Relaxed structures from a DFT study of Al on Hf's site in free-standing monolayer 1T-HfS2

They can include metastable forms and reference structures, such as a clean host or a free molecule. Learned potentials proposed many of the starting structures, and made any amorphous part.

A slab (AlHf35S72, charge +2, net moment 1 μB), relaxed in r2SCAN+rVV10:
108
Lattice="21.7999 0 0 -10.8999 18.8793 0 0 0 19" pbc="T T F"
S 19.846 1.091 7.749
S 10.947 16.63 7.846
S 5.448 13.608 7.937
S 9.091 13.572 7.948
S 7.251 16.756 7.909
S 12.675 1.068 8.036
S 16.285 1.075 7.956
S 14.518 4.199 8.045
S 18.147 4.212 7.956
S -1.831 7.331 7.989
S 1.855 7.323 8.013
S 5.485 7.319 8.047
S 16.346 7.33 8.043
S -3.66 10.491 8.01
S -0.012 10.487 7.967
S 3.647 10.472 7.972
S 7.281 10.453 7.995
S 10.911 10.459 8.031
S 1.798 13.641 7.955
S 12.744 13.638 8.049
S -1.848 13.657 8.001
S -0.038 16.809 8.019
S 3.597 16.796 7.953
S 9.039 1.067 8.114
S 0.142 4.146 8.072
S 10.88 4.189 8.097
S 9.086 7.312 8.078
S 12.714 7.328 8.066
S 14.53 10.483 8.051
S -5.482 13.671 8.051
S -3.679 16.831 8.096
S 3.661 4.159 8.164
S 7.243 4.166 8.162
S -7.296 16.99 8.238
S 5.32 1.013 8.318
Al 10.262 18.508 8.768
S 1.187 0.883 9.343
Hf 19.922 3.177 9.279
Hf 5.42 15.711 9.333
Hf 7.174 18.861 9.333
Hf -0.027 6.358 9.392
Hf -1.823 9.464 9.415
Hf 1.815 9.467 9.397
Hf 5.469 9.47 9.447
Hf -3.631 12.579 9.448
Hf -0.005 12.597 9.397
Hf 3.619 12.588 9.38
Hf 7.257 12.562 9.397
Hf 10.892 12.556 9.444
Hf 9.041 15.644 9.366
Hf 1.801 15.727 9.404
Hf 3.599 18.87 9.419
Hf 12.708 3.148 9.506
Hf 16.316 3.136 9.451
Hf 10.912 6.295 9.525
Hf 14.53 6.289 9.497
Hf 18.147 6.307 9.475
Hf 3.707 6.393 9.492
Hf 9.092 9.43 9.478
Hf 12.716 9.425 9.495
Hf 16.341 9.437 9.481
Hf 14.519 12.559 9.5
Hf -5.434 15.695 9.501
Hf -1.817 15.733 9.464
Hf 12.724 15.697 9.505
Hf 0.002 18.876 9.5
Hf 7.303 0.016 9.569
Hf 9.1 3.16 9.577
Hf 7.297 6.299 9.553
Hf 5.493 3.154 9.677
Hf 1.914 3.443 9.708
Hf -7.138 18.79 10.008
S 9.167 17.876 10.629
S 0.135 1.94 10.824
S 18.24 2.069 10.785
S -1.785 5.163 10.821
S -0.002 8.401 10.848
S 1.812 11.549 10.832
S 5.435 11.56 10.85
S 3.639 14.684 10.814
S 7.244 14.685 10.807
S 5.459 17.811 10.806
S 14.563 2.069 10.896
S 12.736 5.237 10.947
S 16.377 5.215 10.901
S -3.605 8.382 10.887
S 3.621 8.445 10.894
S 7.258 8.431 10.924
S 10.899 8.403 10.938
S 14.545 8.387 10.927
S -5.436 11.535 10.908
S -1.807 11.537 10.861
S 12.697 11.539 10.916
S 9.063 11.553 10.876
S -7.274 14.669 10.946
S -3.629 14.668 10.914
S 0.008 14.67 10.862
S 10.837 14.679 10.855
S 1.829 17.804 10.882
S 10.929 2.079 10.963
S 5.445 5.318 11.003
S 9.1 5.261 10.991
S 1.794 5.411 11.026
S -1.797 17.801 10.955
S 7.309 2.09 11.052
S 3.627 2.183 11.131
S -5.327 17.729 11.167
S -8.958 17.571 11.251

A slab (AlHf35S72, charge +2, net moment 1 μB), relaxed in r2SCAN+rVV10:
108
Lattice="21.7999 0 0 -10.8999 18.8793 0 0 0 19" pbc="T T F"
S 18.135 4.192 7.876
S 20.025 0.868 7.983
S 16.323 1.011 8.003
S 14.532 4.171 8.025
S 0.126 4.252 7.953
S 16.356 7.33 8.012
S -1.821 7.368 7.974
S 1.873 7.377 8.026
S -3.649 10.511 8.035
S -0.004 10.515 8.025
S 3.649 10.501 8.05
S 7.247 16.704 8.027
S 9.034 1.044 8.126
S 12.689 1.032 8.07
S 3.747 4.241 8.054
S 7.271 4.182 8.133
S 10.895 4.178 8.085
S 9.096 7.326 8.084
S 12.719 7.324 8.052
S 5.498 7.357 8.064
S 7.278 10.472 8.059
S 10.905 10.468 8.066
S 14.53 10.487 8.056
S 1.8 13.644 8.057
S 5.44 13.615 8.057
S 9.072 13.581 8.057
S 12.712 13.643 8.102
S -5.48 13.676 8.096
S -1.845 13.661 8.074
S 10.878 16.694 8.067
S -3.689 16.807 8.14
S -0.036 16.785 8.089
S 3.609 16.761 8.053
S -7.315 16.91 8.237
S 5.311 1.019 8.258
S 1.419 1.129 8.625
Hf 19.952 3.121 9.114
Hf 16.355 3.107 9.427
Hf -3.622 6.286 9.425
Hf -0.021 6.341 9.378
Hf -1.824 9.459 9.447
Hf 7.277 18.844 9.394
Hf 12.726 3.131 9.496
Hf 1.999 3.459 9.503
Hf 7.303 6.299 9.549
Hf 10.925 6.285 9.515
Hf 14.553 6.272 9.461
Hf 3.711 6.426 9.504
Hf 9.1 9.429 9.515
Hf 12.727 9.42 9.495
Hf 16.346 9.432 9.469
Hf 1.805 9.473 9.458
Hf 5.476 9.482 9.504
Hf -3.65 12.585 9.505
Hf -0.018 12.603 9.489
Hf 3.618 12.593 9.491
Hf 7.258 12.569 9.502
Hf 10.9 12.56 9.511
Hf 14.512 12.576 9.519
Hf -1.843 15.738 9.541
Hf 1.796 15.731 9.507
Hf 5.428 15.717 9.491
Hf 9.039 15.656 9.5
Al 10.648 18.447 9.496
Hf -0.003 18.871 9.532
Hf 3.636 18.854 9.481
Hf 7.257 0.005 9.576
Hf 9.105 3.149 9.556
Hf 5.504 3.151 9.627
Hf -5.485 15.716 9.572
Hf 12.682 15.726 9.605
Hf -7.271 18.838 9.886
S 0.269 1.79 10.376
S -1.773 5.107 10.744
S 18.304 2.118 10.763
S 14.587 2.091 10.904
S 12.757 5.231 10.928
S 16.402 5.206 10.86
S -3.612 8.344 10.876
S -0.013 8.387 10.872
S 3.625 8.439 10.943
S 10.919 8.379 10.947
S 14.557 8.36 10.912
S -5.449 11.504 10.931
S -1.828 11.523 10.918
S 1.798 11.54 10.921
S 5.432 11.539 10.946
S 9.074 11.519 10.947
S 12.713 11.506 10.949
S 7.227 14.647 10.946
S 3.615 14.677 10.938
S 1.82 17.827 10.945
S 5.461 17.83 10.899
S 9.019 17.768 10.931
S 7.294 2.104 11.029
S 10.931 2.094 10.967
S 5.455 5.309 10.981
S 9.111 5.252 10.979
S 1.801 5.365 10.952
S 7.273 8.41 10.956
S -7.284 14.642 10.996
S 10.844 14.63 10.973
S -3.653 14.67 10.975
S -0.015 14.677 10.95
S -9.261 17.777 11.014
S -1.827 17.829 10.989
S 3.622 2.232 11.051
S -5.435 17.8 11.124

A slab (AlHf35S72, charge +2, net moment 3 μB), relaxed in r2SCAN+rVV10:
108
Lattice="21.7999 0 0 -10.8999 18.8793 0 0 0 19" pbc="T T F"
S 16.347 1.031 8.032
S 20.043 0.962 8.05
S 0.048 4.219 8.012
S 14.527 4.191 8.038
S 18.147 4.203 7.981
S 16.351 7.345 8.042
S -1.817 7.352 8.032
S 7.26 16.756 8.046
S 5.394 1.03 8.135
S 9.065 1.043 8.086
S 12.71 1.04 8.063
S 3.665 4.198 8.059
S 7.266 4.189 8.083
S 10.895 4.19 8.065
S 5.459 7.343 8.062
S 9.084 7.338 8.065
S 12.715 7.341 8.053
S 1.834 7.352 8.051
S -3.638 10.499 8.059
S -0.001 10.498 8.055
S 3.637 10.494 8.061
S 7.267 10.487 8.061
S 10.901 10.486 8.058
S 14.533 10.496 8.062
S -1.825 13.644 8.076
S 1.813 13.638 8.067
S 5.447 13.633 8.065
S 9.08 13.627 8.059
S -5.458 13.655 8.085
S 12.717 13.651 8.076
S -7.274 16.827 8.132
S -3.653 16.786 8.101
S -0.011 16.779 8.077
S 3.63 16.772 8.063
S 10.894 16.797 8.084
S 1.686 1.01 8.283
Hf 19.973 3.12 9.33
Hf 7.26 -0.002 9.533
Hf 5.468 3.141 9.538
Hf 9.091 3.146 9.516
Hf 12.722 3.14 9.491
Hf 16.356 3.129 9.455
Hf 1.872 3.242 9.497
Hf -3.631 6.286 9.469
Hf -0.014 6.305 9.461
Hf 3.657 6.333 9.5
Hf 7.277 6.294 9.513
Hf 10.907 6.293 9.5
Hf 14.539 6.287 9.479
Hf -1.821 9.445 9.487
Hf 1.813 9.448 9.489
Hf 9.088 9.442 9.499
Hf 12.718 9.44 9.495
Hf 16.346 9.44 9.493
Hf 5.46 9.457 9.501
Hf -3.641 12.588 9.512
Hf -0.004 12.592 9.504
Hf 3.634 12.591 9.504
Hf 7.273 12.596 9.501
Hf 10.899 12.593 9.494
Hf 14.519 12.595 9.512
Hf -5.467 15.728 9.547
Hf -1.824 15.735 9.525
Hf 1.816 15.734 9.509
Hf 5.456 15.734 9.508
Hf 9.091 15.746 9.5
Hf 12.689 15.761 9.541
Al 10.797 18.704 9.489
Hf 0.003 18.876 9.511
Hf 3.648 18.871 9.491
Hf 7.303 18.868 9.459
Hf -7.282 18.857 9.667
S 0.033 1.96 10.707
S 10.912 2.099 10.944
S 14.556 2.1 10.917
S 18.211 2.113 10.866
S -1.804 5.184 10.864
S 9.092 5.248 10.947
S 12.73 5.241 10.928
S 16.365 5.229 10.901
S 1.803 5.27 10.939
S 5.45 5.263 10.95
S -3.628 8.371 10.916
S -0.005 8.385 10.919
S 3.63 8.399 10.939
S 7.27 8.397 10.941
S 10.905 8.389 10.936
S 14.537 8.38 10.927
S -5.454 11.527 10.941
S -1.818 11.53 10.938
S 1.813 11.535 10.938
S 5.449 11.537 10.942
S 9.084 11.534 10.938
S 12.71 11.53 10.94
S 3.631 14.683 10.945
S 7.263 14.678 10.942
S -9.19 17.843 10.942
S 1.824 17.833 10.941
S 5.465 17.839 10.925
S 9.105 17.837 10.908
S 7.275 2.102 10.97
S 3.629 2.151 10.985
S -7.281 14.674 10.969
S -3.634 14.677 10.965
S 0 14.681 10.95
S 10.882 14.667 10.955
S -5.435 17.818 11.019
S -1.815 17.832 10.961

A slab (AlHf35S72, net moment 1 μB), relaxed in r2SCAN+rVV10:
108
Lattice="21.7999 0 0 -10.8999 18.8793 0 0 0 19" pbc="T T F"
S 7.262 4.195 8.045
S 10.898 4.193 8.043
S 14.535 4.195 8.043
S 9.079 7.345 8.043
S 12.719 7.345 8.043
S 10.899 10.493 8.043
S 1.75 1.012 8.095
S 5.436 1.039 8.058
S 9.079 1.04 8.059
S 12.718 1.04 8.058
S 16.362 1.039 8.056
S 20.048 1.011 8.095
S -0.001 4.203 8.065
S 3.617 4.191 8.057
S 18.181 4.191 8.055
S -1.809 7.344 8.076
S 1.807 7.344 8.077
S 5.438 7.345 8.059
S 16.359 7.346 8.058
S -3.628 10.494 8.076
S -0.001 10.491 8.085
S 3.625 10.494 8.077
S 7.258 10.498 8.059
S 14.539 10.498 8.058
S -5.446 13.643 8.078
S -1.817 13.636 8.085
S 1.814 13.636 8.086
S 5.444 13.643 8.077
S 9.079 13.653 8.056
S 12.719 13.653 8.056
S -7.262 16.78 8.066
S -3.639 16.775 8.078
S -0.001 16.774 8.077
S 3.636 16.775 8.077
S 7.26 16.779 8.065
S 10.898 16.86 8.097
Al 0.001 0.003 9.498
Hf 3.565 0 9.503
Hf 7.241 0.002 9.5
Hf 10.899 0.001 9.501
Hf 14.557 0.001 9.499
Hf 18.232 0 9.502
Hf -1.786 3.09 9.498
Hf 1.782 3.089 9.5
Hf 5.427 3.135 9.475
Hf 9.075 3.143 9.48
Hf 12.722 3.143 9.479
Hf 16.369 3.135 9.473
Hf -3.622 6.273 9.499
Hf -0.001 6.27 9.526
Hf 3.62 6.272 9.501
Hf 7.258 6.291 9.48
Hf 10.899 6.294 9.474
Hf 14.539 6.291 9.479
Hf -5.451 9.44 9.5
Hf -1.818 9.433 9.52
Hf 1.816 9.433 9.521
Hf 5.449 9.441 9.5
Hf 9.081 9.449 9.479
Hf 12.716 9.449 9.479
Hf -7.28 12.608 9.501
Hf -3.642 12.591 9.521
Hf -0.001 12.587 9.525
Hf 3.639 12.591 9.521
Hf 7.278 12.609 9.5
Hf 10.898 12.612 9.473
Hf -5.473 15.746 9.527
Hf -1.825 15.738 9.521
Hf 1.822 15.739 9.521
Hf 5.47 15.746 9.527
Hf -9.118 15.789 9.5
Hf 9.115 15.792 9.5
S -0.002 2.022 10.904
S 3.637 2.102 10.936
S 7.262 2.106 10.924
S 10.899 2.107 10.924
S 14.535 2.107 10.922
S 18.16 2.102 10.934
S -1.822 5.229 10.943
S 1.818 5.229 10.944
S 5.454 5.239 10.924
S 9.083 5.246 10.915
S 12.714 5.246 10.914
S 16.344 5.238 10.922
S -3.642 8.384 10.941
S 3.639 8.384 10.942
S 7.273 8.388 10.923
S 10.899 8.391 10.914
S 14.525 8.388 10.923
S -5.462 11.536 10.942
S 5.459 11.536 10.942
S 9.091 11.538 10.923
S 12.707 11.538 10.923
S -7.284 14.69 10.944
S 7.281 14.69 10.944
S 10.899 14.678 10.935
S -5.463 17.843 10.945
S -1.821 17.842 10.942
S 1.819 17.842 10.942
S 5.461 17.843 10.944
S -9.152 17.87 10.904
S 9.148 17.87 10.903
S -0.002 8.389 10.956
S -1.821 11.536 10.957
S 1.818 11.537 10.957
S -3.638 14.687 10.957
S -0.001 14.689 10.957
S 3.635 14.687 10.957

A slab (AlHf35S72, net moment 1 μB), relaxed in r2SCAN+rVV10:
108
Lattice="21.7999 0 0 -10.8999 18.8793 0 0 0 19" pbc="T T F"
S 7.264 4.194 8.043
S 10.9 4.192 8.043
S 14.537 4.193 8.044
S 9.08 7.344 8.043
S 12.72 7.344 8.043
S 10.9 10.493 8.044
S 1.751 1.011 8.096
S 5.438 1.038 8.057
S 9.08 1.038 8.058
S 12.72 1.038 8.059
S 16.362 1.038 8.058
S 20.05 1.011 8.097
S 0 4.202 8.066
S 3.618 4.19 8.057
S 18.182 4.19 8.058
S -1.808 7.343 8.078
S 1.808 7.343 8.078
S 5.439 7.344 8.058
S 16.361 7.344 8.059
S -3.626 10.493 8.077
S 0 10.489 8.086
S 3.626 10.493 8.077
S 7.259 10.497 8.058
S 14.541 10.497 8.059
S -5.445 13.642 8.078
S -1.816 13.634 8.086
S 1.816 13.634 8.085
S 5.445 13.642 8.077
S 9.081 13.651 8.057
S 12.72 13.652 8.057
S -7.261 16.778 8.066
S -3.637 16.774 8.078
S 0 16.773 8.076
S 3.637 16.774 8.077
S 7.262 16.779 8.065
S 10.9 16.858 8.096
Al 0.001 -0.001 9.499
Hf 3.566 -0.001 9.501
Hf 7.242 0 9.5
Hf 10.9 0 9.5
Hf 14.558 0 9.501
Hf 18.232 0.001 9.5
Hf -1.783 3.089 9.501
Hf 1.783 3.089 9.501
Hf 5.428 3.133 9.474
Hf 9.076 3.142 9.479
Hf 12.723 3.142 9.48
Hf 16.371 3.136 9.475
Hf -3.62 6.272 9.502
Hf 0.001 6.269 9.527
Hf 3.622 6.272 9.5
Hf 7.259 6.289 9.479
Hf 10.9 6.293 9.474
Hf 14.541 6.29 9.48
Hf -5.45 9.44 9.5
Hf -1.817 9.432 9.522
Hf 1.817 9.431 9.521
Hf 5.45 9.44 9.5
Hf 9.083 9.447 9.479
Hf 12.717 9.448 9.479
Hf -7.279 12.608 9.501
Hf -3.64 12.59 9.521
Hf 0 12.586 9.526
Hf 3.641 12.59 9.52
Hf 7.28 12.608 9.5
Hf 10.899 12.611 9.474
Hf -5.471 15.745 9.527
Hf -1.823 15.737 9.521
Hf 1.823 15.737 9.52
Hf 5.471 15.746 9.525
Hf -9.117 15.789 9.501
Hf 9.115 15.792 9.501
S 0 2.02 10.904
S 3.639 2.101 10.935
S 7.264 2.106 10.923
S 10.9 2.106 10.923
S 14.536 2.105 10.924
S 18.162 2.1 10.936
S -1.82 5.228 10.945
S 1.82 5.228 10.944
S 5.456 5.238 10.923
S 9.085 5.245 10.914
S 12.715 5.245 10.914
S 16.344 5.238 10.924
S -3.64 8.383 10.943
S 3.641 8.383 10.942
S 7.274 8.387 10.923
S 10.9 8.39 10.914
S 14.526 8.387 10.924
S -5.46 11.535 10.942
S 5.461 11.535 10.942
S 9.092 11.536 10.923
S 12.708 11.536 10.923
S -7.282 14.689 10.945
S 7.283 14.689 10.943
S 10.9 14.678 10.935
S -5.462 17.842 10.944
S -1.82 17.841 10.942
S 1.82 17.84 10.942
S 5.463 17.841 10.944
S -9.15 17.869 10.905
S 9.15 17.869 10.904
S 0 8.387 10.957
S -1.82 11.536 10.957
S 1.82 11.536 10.957
S -3.636 14.686 10.957
S 0 14.688 10.957
S 3.637 14.686 10.956

A slab (AlHf35S72, charge +1), relaxed in r2SCAN+rVV10:
108
Lattice="21.7999 0 0 -10.8999 18.8793 0 0 0 19" pbc="T T F"
S 19.885 0.979 7.74
S 18.134 4.206 7.837
S 16.287 1.045 7.915
S 0.131 4.217 7.934
S -1.824 7.359 7.932
S 7.258 16.712 7.94
S 12.673 1.049 8.001
S 10.88 4.189 8.042
S 14.521 4.191 7.977
S 5.488 7.342 8.032
S 12.711 7.338 8.02
S 16.351 7.335 7.978
S 1.873 7.356 7.984
S -3.65 10.508 7.996
S -0.002 10.502 7.973
S 3.654 10.487 7.996
S 7.282 10.475 8.021
S 10.906 10.489 8.046
S 14.529 10.494 8.031
S 1.803 13.634 7.987
S 5.454 13.603 7.986
S 9.095 13.594 8.018
S -1.844 13.654 8.025
S 10.96 16.677 8.032
S -0.04 16.786 8.024
S 3.601 16.766 7.965
S 9.028 1.048 8.083
S 3.712 4.201 8.056
S 7.248 4.175 8.112
S 9.084 7.332 8.055
S -5.475 13.687 8.08
S 12.726 13.697 8.138
S -3.696 16.798 8.114
S 5.298 0.997 8.285
S -7.321 16.921 8.302
S 1.428 1.024 8.711
Al 10.379 18.6 9.009
Hf 19.935 3.155 9.098
Hf -0.023 6.345 9.33
Hf 7.195 18.842 9.302
Hf 12.711 3.142 9.444
Hf 16.33 3.122 9.374
Hf -3.638 6.303 9.39
Hf 14.54 6.285 9.426
Hf 16.34 9.447 9.439
Hf -1.822 9.461 9.401
Hf 1.81 9.468 9.404
Hf -0.013 12.599 9.427
Hf 3.621 12.589 9.423
Hf 1.797 15.727 9.427
Hf 5.426 15.708 9.382
Hf 9.059 15.67 9.442
Hf 3.602 18.862 9.391
Hf 7.254 0 9.545
Hf 9.096 3.149 9.517
Hf 1.959 3.43 9.52
Hf 7.297 6.295 9.522
Hf 10.915 6.296 9.477
Hf 3.709 6.403 9.473
Hf 9.101 9.441 9.486
Hf 12.724 9.434 9.469
Hf 5.478 9.477 9.463
Hf -3.646 12.581 9.468
Hf 7.272 12.574 9.459
Hf 10.921 12.583 9.493
Hf 14.509 12.594 9.496
Hf -1.832 15.735 9.488
Hf -0.015 18.87 9.472
Hf 5.493 3.128 9.615
Hf -5.461 15.708 9.586
Hf -9.085 15.788 9.751
Hf -7.259 18.783 10.011
S 0.232 1.724 10.388
S 18.287 2.103 10.694
S -1.78 5.116 10.71
S 9.08 17.879 10.728
S 14.577 2.085 10.84
S 16.392 5.206 10.819
S -3.606 8.346 10.839
S -0.009 8.38 10.823
S 5.452 17.835 10.803
S 10.932 2.09 10.915
S 12.749 5.231 10.885
S 9.109 5.251 10.943
S 1.781 5.361 10.929
S 3.619 8.432 10.896
S 7.266 8.413 10.92
S 10.915 8.383 10.915
S 14.556 8.364 10.881
S -5.431 11.497 10.901
S -1.809 11.517 10.87
S 1.808 11.538 10.859
S 5.433 11.548 10.89
S 9.067 11.531 10.913
S 12.715 11.509 10.931
S 0.007 14.671 10.886
S 3.628 14.686 10.852
S 7.227 14.685 10.87
S -1.797 17.819 10.941
S 1.827 17.823 10.87
S 7.304 2.102 11.005
S 5.447 5.307 10.956
S -7.229 14.603 11.023
S -3.61 14.652 10.95
S 10.801 14.651 10.972
S 3.601 2.238 11.063
S -5.336 17.77 11.148
S -9.023 17.684 11.26

A slab (AlHf35S72, charge +1), relaxed in r2SCAN+rVV10:
108
Lattice="21.7999 0 0 -10.8999 18.8793 0 0 0 19" pbc="T T F"
S 18.134 4.194 7.882
S 20.027 0.87 7.991
S 16.324 1.015 8.009
S 3.745 4.239 8.046
S 14.537 4.173 8.03
S 0.124 4.251 7.953
S 16.358 7.33 8.021
S -1.826 7.367 7.979
S 1.87 7.375 8.022
S -3.651 10.51 8.039
S -0.008 10.513 8.024
S 3.648 10.5 8.046
S 7.251 16.707 8.033
S 9.034 1.044 8.114
S 12.692 1.033 8.067
S 7.271 4.184 8.122
S 10.898 4.18 8.077
S 9.096 7.328 8.079
S 12.723 7.327 8.053
S 5.496 7.356 8.057
S 7.279 10.473 8.057
S 10.906 10.471 8.069
S 14.531 10.487 8.06
S 1.799 13.643 8.053
S 5.442 13.617 8.057
S 9.075 13.584 8.062
S 12.711 13.644 8.106
S -5.483 13.675 8.095
S -1.847 13.658 8.071
S 10.879 16.698 8.075
S -3.691 16.805 8.131
S -0.035 16.784 8.083
S 3.611 16.762 8.053
S 5.307 1.021 8.249
S -7.32 16.912 8.235
S 1.419 1.13 8.63
Hf 19.947 3.123 9.119
Hf 16.352 3.106 9.437
Hf -3.625 6.288 9.436
Hf -0.024 6.344 9.377
Hf 7.279 18.845 9.4
Hf 12.726 3.132 9.492
Hf 9.107 3.15 9.542
Hf 2 3.463 9.499
Hf 7.306 6.3 9.541
Hf 10.926 6.288 9.509
Hf 14.552 6.274 9.467
Hf 3.713 6.43 9.496
Hf 9.1 9.43 9.513
Hf 12.726 9.422 9.497
Hf 16.344 9.435 9.476
Hf -1.824 9.46 9.45
Hf 1.805 9.476 9.45
Hf 5.477 9.485 9.497
Hf -3.65 12.586 9.505
Hf -0.016 12.604 9.485
Hf 3.618 12.595 9.485
Hf 7.258 12.571 9.502
Hf 10.899 12.56 9.518
Hf 14.51 12.577 9.522
Hf -1.842 15.738 9.53
Hf 1.797 15.73 9.503
Hf 5.428 15.718 9.49
Hf 9.038 15.656 9.508
Al 10.654 18.446 9.509
Hf 0 18.871 9.522
Hf 3.638 18.853 9.482
Hf 7.26 0.005 9.561
Hf 5.508 3.152 9.617
Hf -5.485 15.714 9.565
Hf 12.68 15.724 9.608
Hf -7.267 18.838 9.881
S 0.27 1.796 10.375
S -1.767 5.106 10.749
S 18.305 2.119 10.769
S 14.583 2.09 10.906
S 12.752 5.23 10.925
S 16.4 5.207 10.867
S 1.801 5.364 10.95
S -3.61 8.345 10.882
S -0.011 8.387 10.87
S 3.623 8.436 10.936
S 7.27 8.407 10.949
S 10.917 8.377 10.944
S 14.555 8.361 10.916
S -5.448 11.506 10.933
S -1.827 11.525 10.917
S 1.798 11.538 10.916
S 5.43 11.536 10.942
S 9.072 11.518 10.947
S 7.225 14.647 10.948
S -0.017 14.678 10.944
S 3.613 14.676 10.934
S 1.815 17.826 10.941
S 5.459 17.829 10.901
S 9.022 17.771 10.938
S 7.296 2.103 11.016
S 10.928 2.093 10.957
S 3.626 2.235 11.044
S 9.11 5.249 10.969
S 5.454 5.308 10.97
S 12.714 11.506 10.952
S -7.28 14.645 10.995
S 10.846 14.632 10.978
S -3.652 14.675 10.969
S -9.257 17.781 11.016
S -1.83 17.83 10.977
S -5.433 17.803 11.118

A slab (AlHf35S72, charge +1), relaxed in r2SCAN+rVV10:
108
Lattice="21.7999 0 0 -10.8999 18.8793 0 0 0 19" pbc="T T F"
S 19.888 1.189 7.805
S 18.067 4.295 7.983
S 16.337 1.087 8.084
S 0.055 4.216 8.113
S 14.448 4.233 8.089
S -1.795 7.388 8.103
S 16.307 7.388 8.084
S -3.615 10.52 8.135
S 14.51 10.486 8.141
S 9.08 13.451 8.084
S 10.919 16.745 8.13
S 1.776 1.008 8.232
S 12.737 1.043 8.186
S 9.089 1.052 8.217
S 10.848 4.198 8.198
S 1.862 7.342 8.228
S 12.651 7.355 8.155
S 0.046 10.512 8.191
S 10.865 10.464 8.21
S 5.491 13.639 8.246
S 12.712 13.633 8.205
S -5.423 13.657 8.161
S -1.774 13.652 8.192
S 1.864 13.652 8.221
S -7.261 16.788 8.23
S -3.613 16.78 8.204
S 0.043 16.786 8.21
S 3.698 16.796 8.212
S 5.412 1.03 8.276
S 3.606 4.163 8.266
S 7.218 4.184 8.272
S 5.418 7.31 8.292
S 9.029 7.329 8.255
S 3.663 10.486 8.259
S 7.246 10.457 8.268
S 7.405 16.863 8.252
Al 21.615 0.028 8.735
Hf 19.888 3.281 9.325
Hf 9.142 15.441 9.341
Hf 18.161 0.205 9.461
Hf 16.287 3.231 9.482
Hf 14.506 6.322 9.542
Hf -3.669 6.374 9.489
Hf -5.455 9.48 9.549
Hf 10.895 0.004 9.638
Hf 14.533 0.025 9.635
Hf 1.817 3.119 9.617
Hf 12.69 3.16 9.597
Hf -0.017 6.318 9.567
Hf 10.874 6.285 9.647
Hf 12.727 9.415 9.607
Hf -1.811 9.468 9.572
Hf -7.247 12.608 9.558
Hf -3.613 12.598 9.601
Hf 0.016 12.605 9.644
Hf -5.423 15.726 9.647
Hf -1.79 15.744 9.643
Hf 5.513 15.769 9.646
Hf -3.654 18.868 9.639
Hf 5.436 3.087 9.718
Hf 9.068 3.133 9.668
Hf 3.612 6.272 9.742
Hf 7.244 6.259 9.728
Hf 1.812 9.449 9.661
Hf 5.434 9.401 9.719
Hf 9.077 9.409 9.705
Hf 7.232 12.51 9.718
Hf 10.985 12.505 9.655
Hf 3.641 12.604 9.667
Hf -9.034 15.779 9.726
Hf 1.856 15.75 9.651
Hf -7.327 18.789 9.791
S 20.753 0.091 10.851
S 18.137 2.234 10.881
S -1.878 5.239 10.907
S 16.345 5.285 10.943
S -0.362 2.084 11.048
S 14.566 2.156 11
S 12.738 5.255 11.029
S -3.64 8.396 10.979
S -0.034 8.381 11.04
S 14.551 8.393 11.009
S -5.434 11.529 11.012
S -1.808 11.535 11.044
S 7.397 14.729 11.007
S 10.823 14.699 10.999
S 5.603 17.938 10.995
S 3.546 2.091 11.123
S 7.267 2.068 11.12
S 10.92 2.103 11.072
S 1.704 5.176 11.08
S 9.093 5.226 11.118
S 3.596 8.377 11.146
S 10.927 8.379 11.088
S 5.448 11.54 11.145
S 9.109 11.531 11.102
S 12.759 11.523 11.063
S 1.828 11.551 11.095
S -7.218 14.622 11.069
S -3.601 14.669 11.065
S 0.041 14.699 11.08
S 3.705 14.729 11.087
S -5.393 17.791 11.114
S -1.785 17.83 11.078
S 1.871 17.86 11.076
S 5.418 5.213 11.156
S 7.26 8.377 11.151
S -8.94 17.687 11.195
